Relaxed structures from a DFT study of PF2 adsorbed on Pt(111)

They can include metastable forms and reference structures, such as a clean host or a free molecule. Learned potentials proposed many of the starting structures, and made any amorphous part.

A slab (F2PPt76), relaxed in rev-vdW-DF2 with the first 38 atoms held:
79
Lattice="12.1874 0 0 -6.0937 10.5546 0 0 0 22.5" pbc="T T F"
Pt 0 0 6
Pt 4.811 0.555 6
Pt 9.622 1.111 6
Pt 2.245 1.667 6
Pt 7.056 2.222 6
Pt -0.321 2.777 6
Pt 4.49 3.333 6
Pt 9.301 3.889 6
Pt 1.924 4.444 6
Pt 6.735 5 6
Pt -0.641 5.555 6
Pt 4.169 6.111 6
Pt -3.207 6.666 6
Pt 1.604 7.222 6
Pt 6.414 7.777 6
Pt -0.962 8.333 6
Pt 3.849 8.888 6
Pt -3.528 9.444 6
Pt 1.283 9.999 6
Pt 3.207 0.37 8.283
Pt 8.018 0.926 8.283
Pt 0.641 1.481 8.283
Pt 5.452 2.037 8.283
Pt 10.263 2.592 8.283
Pt 2.886 3.148 8.283
Pt 7.697 3.703 8.283
Pt 0.321 4.259 8.283
Pt 5.132 4.814 8.283
Pt -2.245 5.37 8.283
Pt 2.566 5.925 8.283
Pt 7.377 6.481 8.283
Pt 0 7.036 8.283
Pt 4.811 7.592 8.283
Pt -2.566 8.147 8.283
Pt 2.245 8.703 8.283
Pt -5.132 9.258 8.283
Pt -0.321 9.814 8.283
Pt 4.49 10.369 8.283
Pt 1.601 0.18 10.535
Pt 6.42 0.739 10.535
Pt 11.23 1.287 10.536
Pt 3.85 1.852 10.539
Pt 8.667 2.406 10.539
Pt 1.282 2.964 10.537
Pt 6.101 3.521 10.529
Pt -1.281 4.075 10.542
Pt 3.533 4.634 10.537
Pt 0.955 5.743 10.538
Pt 3.209 7.407 10.544
Pt 0.639 8.512 10.535
Pt -1.923 9.623 10.534
Pt 2.901 10.176 10.537
Pt 8.348 5.197 10.566
Pt 5.783 6.306 10.566
Pt -1.633 6.845 10.596
Pt -4.171 7.95 10.576
Pt 5.473 9.042 10.598
Pt -0.007 0.046 12.839
Pt 4.829 0.57 12.828
Pt 9.627 1.115 12.841
Pt 2.251 1.69 12.832
Pt 7.065 2.222 12.83
Pt -0.312 2.793 12.838
Pt 4.492 3.342 12.831
Pt 9.322 3.864 12.832
Pt 1.934 4.446 12.832
Pt 6.725 4.956 12.813
Pt 4.15 6.11 12.834
Pt 1.616 7.232 12.84
Pt -0.918 8.354 12.836
Pt -3.5 9.504 12.802
Pt 1.291 10.018 12.832
Pt -0.591 5.549 12.853
Pt 3.817 8.917 12.856
Pt -3.1 6.65 13.001
Pt 6.338 7.842 13.001
P 7.679 7.166 14.611
F 7.211 6.088 15.673
F -4.045 8.232 15.687

A slab (F2PPt76), relaxed in rev-vdW-DF2 with the first 38 atoms held:
79
Lattice="12.1874 0 0 -6.0937 10.5546 0 0 0 22.5" pbc="T T F"
Pt 0 0 6
Pt 4.811 0.555 6
Pt 9.622 1.111 6
Pt 2.245 1.667 6
Pt 7.056 2.222 6
Pt -0.321 2.777 6
Pt 4.49 3.333 6
Pt 9.301 3.889 6
Pt 1.924 4.444 6
Pt 6.735 5 6
Pt -0.641 5.555 6
Pt 4.169 6.111 6
Pt -3.207 6.666 6
Pt 1.604 7.222 6
Pt 6.414 7.777 6
Pt -0.962 8.333 6
Pt 3.849 8.888 6
Pt -3.528 9.444 6
Pt 1.283 9.999 6
Pt 3.207 0.37 8.283
Pt 8.018 0.926 8.283
Pt 0.641 1.481 8.283
Pt 5.452 2.037 8.283
Pt 10.263 2.592 8.283
Pt 2.886 3.148 8.283
Pt 7.697 3.703 8.283
Pt 0.321 4.259 8.283
Pt 5.132 4.814 8.283
Pt -2.245 5.37 8.283
Pt 2.566 5.925 8.283
Pt 7.377 6.481 8.283
Pt 0 7.036 8.283
Pt 4.811 7.592 8.283
Pt -2.566 8.147 8.283
Pt 2.245 8.703 8.283
Pt -5.132 9.258 8.283
Pt -0.321 9.814 8.283
Pt 4.49 10.369 8.283
Pt 1.605 0.178 10.533
Pt 6.419 0.731 10.535
Pt 11.227 1.299 10.535
Pt 3.85 1.846 10.538
Pt 8.67 2.41 10.54
Pt 1.282 2.961 10.535
Pt 6.095 3.514 10.536
Pt 3.528 4.631 10.534
Pt 8.343 5.179 10.541
Pt 5.768 6.294 10.533
Pt -4.165 7.953 10.536
Pt 5.445 9.064 10.535
Pt -1.92 9.617 10.527
Pt 2.889 10.181 10.543
Pt -1.268 4.101 10.594
Pt 0.958 5.746 10.575
Pt -1.592 6.835 10.568
Pt 3.177 7.402 10.595
Pt 0.651 8.502 10.566
Pt 4.817 0.562 12.832
Pt 9.627 1.107 12.836
Pt 2.255 1.652 12.832
Pt 7.051 2.227 12.829
Pt -0.318 2.736 12.836
Pt 4.506 3.326 12.831
Pt 9.277 3.863 12.849
Pt 1.964 4.399 12.803
Pt 6.744 4.996 12.832
Pt 4.215 6.103 12.836
Pt -3.233 6.671 12.833
Pt 6.422 7.782 12.834
Pt -0.992 8.377 12.813
Pt -3.527 9.446 12.831
Pt 1.292 10.033 12.832
Pt -6.073 10.547 12.828
Pt 3.891 8.91 12.85
Pt -0.705 5.478 13.001
Pt 1.698 7.269 12.992
P 0.455 6.438 14.607
F 1.15 5.507 15.683
F -0.248 7.38 15.667
